Relaxed structures: P6/mmm YGa2(0001) on Im-3m W(110)

6 cells of YGa2(0001) on 12 of W(110), with [11-20] along [1-1-1]; the film is strained by −1.1% and −4.9% in the plane and +3.1% along its normal. The learned potential PET-MAD placed the film on the substrate, for up to three pairs of terminations. DFT then relaxed up to 6 Å on each side of the interface, with the rest of the substrate held and the rest of the film rigid, and the same atoms of each slab alone.

The interface (36 Ga, 72 W and 18 Y atoms), relaxed in r2SCAN+rVV10:
126
Lattice="-8.2069 0 0 -1.8238 -10.3168 0 0 0 38.4" pbc="T T F"
W -9.118 -9.024 7.295
W -6.382 -9.024 7.295
W -3.647 -9.024 7.295
W -7.294 -6.445 7.295
W -4.559 -6.445 7.295
W -1.823 -6.445 7.295
W -8.206 -3.866 7.295
W -5.47 -3.866 7.295
W -2.735 -3.866 7.295
W -6.382 -1.287 7.295
W -3.647 -1.287 7.295
W -0.911 -1.287 7.295
W -10.029 -10.315 9.446
W -7.294 -10.315 9.446
W -4.558 -10.315 9.446
W -8.206 -7.736 9.446
W -5.47 -7.736 9.446
W -2.734 -7.736 9.446
W -9.118 -5.157 9.446
W -6.382 -5.157 9.446
W -3.646 -5.157 9.446
W -7.294 -2.578 9.446
W -4.558 -2.578 9.446
W -1.823 -2.578 9.446
W -9.119 -9.027 11.674
W -6.383 -9.027 11.674
W -3.647 -9.027 11.674
W -7.295 -6.448 11.674
W -4.559 -6.448 11.674
W -1.824 -6.448 11.674
W -8.207 -3.869 11.674
W -5.471 -3.869 11.674
W -2.736 -3.869 11.674
W -6.383 -1.29 11.674
W -3.647 -1.29 11.674
W -0.912 -1.29 11.674
W -10.026 -10.308 13.903
W -7.296 -10.309 13.903
W -4.564 -10.309 13.902
W -8.202 -7.735 13.923
W -5.479 -7.732 13.919
W -2.736 -7.738 13.91
W -9.116 -5.168 13.904
W -6.384 -5.165 13.914
W -3.652 -5.166 13.904
W -7.292 -2.583 13.89
W -4.561 -2.579 13.899
W -1.824 -2.581 13.895
W -3.659 -9.039 16.133
W -1.82 -6.448 16.14
W -8.207 -3.893 16.103
W -5.471 -3.869 16.147
W -2.746 -3.872 16.105
W -6.376 -1.285 16.103
W -3.646 -1.267 16.123
W -0.918 -1.288 16.099
W -9.115 -9.03 16.171
W -6.386 -9.017 16.176
W -7.301 -6.445 16.215
W -4.57 -6.43 16.163
W -7.313 -2.605 18.203
W -1.812 -2.584 18.233
W -2.766 -7.753 18.261
W -4.549 -2.539 18.333
W -8.192 -0.016 18.348
W -5.48 -0.022 18.345
W -5.47 -7.732 18.392
W -3.642 -5.121 18.358
W -0.954 -5.139 18.37
W -2.705 -0.011 18.397
W -8.213 -7.715 18.504
W -6.386 -5.16 18.503
Ga -8.639 -3.197 20.446
Ga -6.077 -9.37 20.482
Ga -2.763 -9.1 20.523
Ga -2.332 -6.6 20.52
Ga -6.466 -1.856 20.478
Ga -2.662 -1.899 20.544
Ga -8.559 -9.718 20.683
Ga -4.609 -5.762 20.702
Ga -6.602 -7.016 20.78
Ga -4.591 -3.403 20.787
Ga -8.431 -5.563 20.887
Ga -4.35 -10.248 21.919
Y -2.416 -4.424 22.699
Y -6.552 -4.441 22.804
Y -4.821 -1.08 22.833
Y -8.384 -1.049 22.766
Y -8.585 -7.799 22.885
Y -4.459 -7.701 22.892
Ga -4.376 -10.163 24.639
Ga -8.648 -3.264 24.746
Ga -6.521 -6.713 24.841
Ga -2.409 -6.688 24.809
Ga -4.521 -3.269 24.812
Ga -8.485 -10.124 24.858
Ga -8.57 -5.57 25.038
Ga -4.474 -5.575 25.042
Ga -6.425 -9.033 25.085
Ga -2.351 -9.017 25.078
Ga -6.6 -2.158 25.053
Ga -2.483 -2.151 25.083
Y -8.518 -7.879 27.013
Y -4.415 -7.879 27.013
Y -6.542 -4.44 27.013
Y -2.439 -4.44 27.013
Y -4.567 -1.001 27.013
Y -0.463 -1.001 27.013
Ga -8.477 -10.159 29.113
Ga -4.374 -10.159 29.113
Ga -6.433 -9.04 29.123
Ga -2.329 -9.04 29.123
Ga -6.501 -6.72 29.113
Ga -2.398 -6.72 29.113
Ga -8.56 -5.602 29.123
Ga -4.457 -5.602 29.123
Ga -8.629 -3.281 29.113
Ga -4.526 -3.281 29.113
Ga -6.585 -2.163 29.123
Ga -2.481 -2.163 29.123
Y -8.524 -7.88 31.115
Y -4.42 -7.88 31.115
Y -6.548 -4.441 31.115
Y -2.445 -4.441 31.115
Y -4.572 -1.002 31.115
Y -0.469 -1.002 31.115

The strained slab of P6/mmm YGa2(0001) alone (36 Ga and 18 Y atoms), relaxed in r2SCAN+rVV10:
54
Lattice="-8.2069 0 0 -1.8238 -10.3168 0 0 0 24" pbc="T T F"
Ga -8.498 -10.098 6.516
Ga -2.418 -6.66 6.531
Ga -4.546 -3.22 6.534
Ga -4.398 -10.108 6.675
Ga -6.526 -6.67 6.681
Ga -8.653 -3.23 6.684
Ga -2.338 -9.005 6.768
Ga -4.466 -5.564 6.763
Ga -6.594 -2.123 6.768
Ga -6.456 -9.02 6.855
Ga -8.582 -5.579 6.851
Ga -2.503 -2.139 6.856
Y -8.535 -7.867 8.806
Y -4.417 -7.839 8.792
Y -6.545 -4.399 8.793
Y -2.456 -4.428 8.807
Y -4.583 -0.988 8.809
Y -0.465 -0.96 8.795
Ga -8.476 -10.144 10.795
Ga -4.376 -10.14 10.772
Ga -6.504 -6.701 10.771
Ga -2.397 -6.705 10.793
Ga -8.631 -3.262 10.771
Ga -4.524 -3.266 10.793
Ga -6.43 -9.019 11.112
Ga -2.329 -9.024 11.111
Ga -8.558 -5.58 11.112
Ga -4.457 -5.586 11.111
Ga -6.585 -2.146 11.111
Ga -2.479 -2.141 11.113
Y -8.51 -7.882 13.041
Y -4.406 -7.882 13.041
Y -6.534 -4.443 13.041
Y -2.431 -4.443 13.041
Y -4.558 -1.004 13.041
Y -0.455 -1.004 13.041
Ga -8.469 -10.162 15.141
Ga -4.365 -10.162 15.141
Ga -6.493 -6.723 15.141
Ga -2.39 -6.723 15.141
Ga -8.621 -3.284 15.141
Ga -4.517 -3.284 15.141
Ga -6.424 -9.043 15.152
Ga -2.321 -9.043 15.152
Ga -8.552 -5.604 15.152
Ga -4.449 -5.604 15.152
Ga -6.576 -2.166 15.152
Ga -2.473 -2.166 15.152
Y -8.516 -7.883 17.144
Y -4.412 -7.883 17.144
Y -6.54 -4.444 17.144
Y -2.437 -4.444 17.144
Y -4.564 -1.005 17.144
Y -0.461 -1.005 17.144

The interface (36 Ga, 72 W and 18 Y atoms), relaxed in r2SCAN+rVV10:
126
Lattice="-8.2069 0 0 -1.8238 -10.3168 0 0 0 38.4" pbc="T T F"
W -9.118 -9.024 7.185
W -6.382 -9.024 7.185
W -3.647 -9.024 7.185
W -7.294 -6.445 7.185
W -4.559 -6.445 7.185
W -1.823 -6.445 7.185
W -8.206 -3.866 7.185
W -5.47 -3.866 7.185
W -2.735 -3.866 7.185
W -6.382 -1.287 7.185
W -3.647 -1.287 7.185
W -0.911 -1.287 7.185
W -10.029 -10.315 9.336
W -7.294 -10.315 9.336
W -4.558 -10.315 9.336
W -8.206 -7.736 9.336
W -5.47 -7.736 9.336
W -2.734 -7.736 9.336
W -9.118 -5.157 9.336
W -6.382 -5.157 9.336
W -3.646 -5.157 9.336
W -7.294 -2.578 9.336
W -4.558 -2.578 9.336
W -1.823 -2.578 9.336
W -9.119 -9.027 11.564
W -6.383 -9.027 11.564
W -3.647 -9.027 11.564
W -7.295 -6.448 11.564
W -4.559 -6.448 11.564
W -1.824 -6.448 11.564
W -8.207 -3.869 11.564
W -5.471 -3.869 11.564
W -2.736 -3.869 11.564
W -6.383 -1.29 11.564
W -3.647 -1.29 11.564
W -0.912 -1.29 11.564
W -7.296 -10.314 13.786
W -1.823 -10.316 13.776
W -8.201 -7.729 13.791
W -5.472 -7.732 13.798
W -2.733 -7.732 13.795
W -6.382 -5.156 13.804
W -3.651 -5.162 13.804
W -0.913 -5.159 13.802
W -7.299 -2.585 13.793
W -4.56 -2.585 13.797
W -1.83 -2.588 13.788
W -2.736 -0.001 13.786
W -9.109 -9.014 15.996
W -6.369 -9.023 16.026
W -3.666 -9.018 16.016
W -1.831 -6.442 16.04
W -8.2 -3.876 16.035
W -2.747 -3.881 16.047
W -6.366 -1.297 16.012
W -3.662 -1.292 16.023
W -0.924 -1.299 15.99
W -7.287 -6.436 16.052
W -4.563 -6.445 16.056
W -5.47 -3.873 16.052
W -0.004 -0.007 18.09
W -4.526 -10.269 18.237
W -8.246 -7.828 18.173
W -2.751 -7.748 18.236
W -7.281 -2.571 18.221
W -1.788 -2.489 18.155
W -5.514 -0.056 18.224
W -5.503 -7.782 18.284
W -6.4 -5.207 18.299
W -0.911 -5.152 18.276
W -3.632 -5.101 18.289
W -4.529 -2.532 18.283
Y -5.976 -10.241 20.929
Y -1.88 -10.23 20.908
Y -4.067 -6.751 20.896
Y -8.02 -6.745 20.882
Y -6.049 -3.464 20.902
Y -2.099 -3.46 20.87
Ga -8.057 -9.1 22.93
Ga -8.205 -2.232 22.869
Ga -4.104 -2.22 22.941
Ga -3.947 -9.099 22.984
Ga -1.905 -7.973 23.028
Ga -6.074 -5.665 23.035
Ga -1.974 -5.657 22.986
Ga -6.011 -7.985 23.075
Ga -8.137 -4.542 23.095
Ga -4.033 -4.537 23.127
Ga -6.17 -1.108 23.102
Ga -2.053 -1.109 23.051
Y -5.963 -10.27 25.122
Y -1.861 -10.268 25.106
Y -8.094 -6.836 25.119
Y -3.982 -6.838 25.126
Y -6.119 -3.378 25.126
Y -2.008 -3.38 25.118
Ga -8.05 -9.107 27.209
Ga -3.946 -9.107 27.209
Ga -6.005 -7.988 27.223
Ga -1.901 -7.988 27.223
Ga -6.074 -5.668 27.209
Ga -1.97 -5.668 27.209
Ga -8.132 -4.549 27.223
Ga -4.029 -4.549 27.223
Ga -8.202 -2.229 27.209
Ga -4.098 -2.229 27.209
Ga -6.157 -1.11 27.223
Ga -2.053 -1.11 27.223
Y -5.96 -10.27 29.304
Y -1.857 -10.27 29.304
Y -8.088 -6.831 29.304
Y -3.985 -6.831 29.304
Y -6.112 -3.392 29.304
Y -2.009 -3.392 29.304
Ga -8.053 -9.111 31.237
Ga -3.95 -9.111 31.237
Ga -6.006 -7.992 31.233
Ga -1.903 -7.992 31.233
Ga -6.077 -5.672 31.237
Ga -1.974 -5.672 31.237
Ga -8.134 -4.553 31.233
Ga -4.031 -4.553 31.233
Ga -8.205 -2.233 31.237
Ga -4.101 -2.233 31.237
Ga -6.158 -1.114 31.233
Ga -2.055 -1.114 31.233

The strained slab of P6/mmm YGa2(0001) alone (36 Ga and 18 Y atoms), relaxed in r2SCAN+rVV10:
54
Lattice="-8.2069 0 0 -1.8238 -10.3168 0 0 0 24" pbc="T T F"
Y -5.998 -10.229 6.826
Y -1.889 -10.227 6.826
Y -8.125 -6.789 6.827
Y -4.019 -6.786 6.826
Y -6.144 -3.352 6.826
Y -2.047 -3.353 6.827
Ga -8.067 -9.088 8.718
Ga -3.964 -9.088 8.713
Ga -6.092 -5.65 8.72
Ga -1.989 -5.65 8.721
Ga -8.219 -2.21 8.712
Ga -4.116 -2.209 8.718
Ga -6.021 -7.969 9.027
Ga -1.919 -7.968 9.028
Ga -8.149 -4.529 9.025
Ga -4.047 -4.529 9.027
Ga -6.175 -1.09 9.029
Ga -2.07 -1.09 9.027
Y -5.967 -10.262 11.002
Y -1.863 -10.261 11.002
Y -8.095 -6.823 11.002
Y -3.991 -6.823 11.002
Y -6.119 -3.384 11.002
Y -2.015 -3.384 11.002
Ga -8.054 -9.101 13.089
Ga -3.951 -9.101 13.089
Ga -6.009 -7.981 13.103
Ga -1.905 -7.981 13.103
Ga -6.078 -5.662 13.089
Ga -1.975 -5.662 13.089
Ga -8.137 -4.543 13.103
Ga -4.033 -4.543 13.103
Ga -8.206 -2.223 13.089
Ga -4.103 -2.223 13.089
Ga -6.161 -1.103 13.103
Ga -2.057 -1.103 13.103
Y -5.965 -10.263 15.184
Y -1.861 -10.263 15.184
Y -8.093 -6.824 15.184
Y -3.989 -6.824 15.184
Y -6.117 -3.385 15.184
Y -2.013 -3.385 15.184
Ga -8.057 -9.104 17.117
Ga -3.954 -9.104 17.117
Ga -6.011 -7.985 17.113
Ga -1.907 -7.985 17.113
Ga -6.082 -5.665 17.117
Ga -1.978 -5.665 17.117
Ga -8.139 -4.546 17.113
Ga -4.035 -4.546 17.113
Ga -8.209 -2.226 17.117
Ga -4.106 -2.226 17.117
Ga -6.163 -1.107 17.113
Ga -2.059 -1.107 17.113
